Relaxed crystal structures

Ti2Nb3S2 (I4/mmm), relaxed in r2SCAN:
{"group": "I4/mmm", "cell": {"a": 3.298, "c": 22.191}, "sites": [["Nb", "2a", 0, 0, 0], ["Nb", "4e", 0, 0, 0.428], ["Ti", "4e", 0, 0, 0.1528], ["S", "4e", 0, 0, 0.3097]]}

Nb5Bi2 (I4/mmm), relaxed in r2SCAN:
{"group": "I4/mmm", "cell": {"a": 3.441, "c": 26.202}, "sites": [["Nb", "2a", 0, 0, 0], ["Nb", "4e", 0, 0, 0.4385], ["Nb", "4e", 0, 0, 0.1172], ["Bi", "4e", 0, 0, 0.3149]]}

NaTa6Nb4S4 (P4/mmm), relaxed in r2SCAN:
{"group": "P4/mmm", "cell": {"a": 4.691, "c": 12.91}, "sites": [["Na", "1b", 0, 0, 0.5], ["Ta", "1a", 0, 0, 0], ["Ta", "1c", 0.5, 0.5, 0], ["Ta", "4i", 0, 0.5, 0.1253], ["Nb", "2g", 0, 0, 0.2541], ["Nb", "2h", 0.5, 0.5, 0.2577], ["S", "4i", 0, 0.5, 0.3367]]}

KTa10Nb4S4 (P4/mmm), relaxed in r2SCAN:
{"group": "P4/mmm", "cell": {"a": 4.69, "c": 16.837}, "sites": [["K", "1b", 0, 0, 0.5], ["Ta", "2f", 0, 0.5, 0], ["Ta", "2g", 0, 0, 0.0988], ["Ta", "2h", 0.5, 0.5, 0.0988], ["Ta", "4i", 0, 0.5, 0.1937], ["Nb", "2g", 0, 0, 0.2922], ["Nb", "2h", 0.5, 0.5, 0.2946], ["S", "4i", 0, 0.5, 0.3564]]}

Ta7Nb2InS2 (P4/mmm), relaxed in r2SCAN:
{"group": "P4/mmm", "cell": {"a": 3.31, "c": 20.612}, "sites": [["In", "1b", 0, 0, 0.5], ["Ta", "1a", 0, 0, 0], ["Ta", "2h", 0.5, 0.5, 0.0797], ["Ta", "2g", 0, 0, 0.1603], ["Ta", "2h", 0.5, 0.5, 0.238], ["Nb", "2g", 0, 0, 0.3215], ["S", "2h", 0.5, 0.5, 0.3692]]}

Ta7Nb2InS2 (P4/mmm), relaxed in r2SCAN:
{"group": "P4/mmm", "cell": {"a": 3.304, "c": 21.285}, "sites": [["In", "1d", 0.5, 0.5, 0.5], ["Ta", "1a", 0, 0, 0], ["Ta", "2h", 0.5, 0.5, 0.0769], ["Ta", "2g", 0, 0, 0.1556], ["Ta", "2h", 0.5, 0.5, 0.2313], ["Nb", "2g", 0, 0, 0.3118], ["S", "2h", 0.5, 0.5, 0.3594]]}

KTa14Nb4Se4 (P4/mmm), relaxed in r2SCAN:
{"group": "P4/mmm", "cell": {"a": 4.745, "c": 20.379}, "sites": [["K", "1b", 0, 0, 0.5], ["Ta", "1a", 0, 0, 0], ["Ta", "1c", 0.5, 0.5, 0], ["Ta", "4i", 0, 0.5, 0.0788], ["Ta", "2g", 0, 0, 0.1597], ["Ta", "2h", 0.5, 0.5, 0.1597], ["Ta", "4i", 0, 0.5, 0.2375], ["Nb", "2g", 0, 0, 0.3172], ["Nb", "2h", 0.5, 0.5, 0.3183], ["Se", "4i", 0, 0.5, 0.3796]]}

CsTa18Nb4S4 (P4/mmm), relaxed in r2SCAN:
{"group": "P4/mmm", "cell": {"a": 4.694, "c": 24.039}, "sites": [["Cs", "1b", 0, 0, 0.5], ["Ta", "2f", 0, 0.5, 0], ["Ta", "2g", 0, 0, 0.068], ["Ta", "2h", 0.5, 0.5, 0.068], ["Ta", "4i", 0, 0.5, 0.1359], ["Ta", "2g", 0, 0, 0.2056], ["Ta", "2h", 0.5, 0.5, 0.2055], ["Ta", "4i", 0, 0.5, 0.2721], ["Nb", "2g", 0, 0, 0.3414], ["Nb", "2h", 0.5, 0.5, 0.3428], ["S", "4i", 0, 0.5, 0.3854]]}

CsTa14Nb4W4As4 (P4/mmm), relaxed in r2SCAN:
{"group": "P4/mmm", "cell": {"a": 4.705, "c": 24.302}, "sites": [["Cs", "1b", 0, 0, 0.5], ["Ta", "2f", 0, 0.5, 0], ["Ta", "2g", 0, 0, 0.0668], ["Ta", "2h", 0.5, 0.5, 0.0666], ["Ta", "4i", 0, 0.5, 0.1355], ["W", "2g", 0, 0, 0.2], ["W", "2h", 0.5, 0.5, 0.1998], ["Ta", "4i", 0, 0.5, 0.2633], ["Nb", "2g", 0, 0, 0.3326], ["Nb", "2h", 0.5, 0.5, 0.3337], ["As", "4i", 0, 0.5, 0.38]]}

CsTa26Nb4S4 (P4/mmm), relaxed in r2SCAN:
{"group": "P4/mmm", "cell": {"a": 4.689, "c": 30.662}, "sites": [["Cs", "1b", 0, 0, 0.5], ["Ta", "2f", 0, 0.5, 0], ["Ta", "2g", 0, 0, 0.0538], ["Ta", "2h", 0.5, 0.5, 0.0538], ["Ta", "4i", 0, 0.5, 0.1078], ["Ta", "2g", 0, 0, 0.1611], ["Ta", "2h", 0.5, 0.5, 0.1611], ["Ta", "4i", 0, 0.5, 0.2146], ["Ta", "2g", 0, 0, 0.269], ["Ta", "2h", 0.5, 0.5, 0.2689], ["Ta", "4i", 0, 0.5, 0.3213], ["Nb", "2g", 0, 0, 0.3755], ["Nb", "2h", 0.5, 0.5, 0.3767], ["S", "4i", 0, 0.5, 0.4102]]}

CsTa26Nb4S4 (I4/mmm), relaxed in r2SCAN:
{"group": "I4/mmm", "cell": {"a": 4.692, "c": 61.216}, "sites": [["Cs", "2a", 0, 0, 0], ["S", "8g", 0, 0.5, 0.0451], ["Nb", "4e", 0, 0, 0.0624], ["Nb", "4e", 0, 0, 0.4381], ["Ta", "8g", 0, 0.5, 0.0896], ["Ta", "4e", 0, 0, 0.1158], ["Ta", "4e", 0, 0, 0.3842], ["Ta", "8g", 0, 0.5, 0.143], ["Ta", "4e", 0, 0, 0.1696], ["Ta", "4e", 0, 0, 0.3304], ["Ta", "8g", 0, 0.5, 0.1962], ["Ta", "4e", 0, 0, 0.2232], ["Ta", "4e", 0, 0, 0.2768], ["Ta", "4d", 0, 0.5, 0.25]]}

CsTa26Nb4S4 (Fmmm), relaxed in r2SCAN:
{"group": "Fmmm", "cell": {"a": 10.218, "b": 4.615, "c": 57.71}, "sites": [["Cs", "4a", 0, 0, 0], ["S", "16n", 0.3488, 0, 0.0401], ["Nb", "16n", 0.1689, 0, 0.0685], ["Ta", "8i", 0, 0, 0.4282], ["Ta", "8i", 0, 0, 0.1089], ["Ta", "16n", 0.33, 0, 0.1101], ["Ta", "8i", 0, 0, 0.3508], ["Ta", "16n", 0.1644, 0, 0.1496], ["Ta", "8i", 0, 0, 0.1901], ["Ta", "16n", 0.3341, 0, 0.1898], ["Ta", "8i", 0, 0, 0.2699], ["Ta", "16n", 0.1675, 0, 0.2299]]}
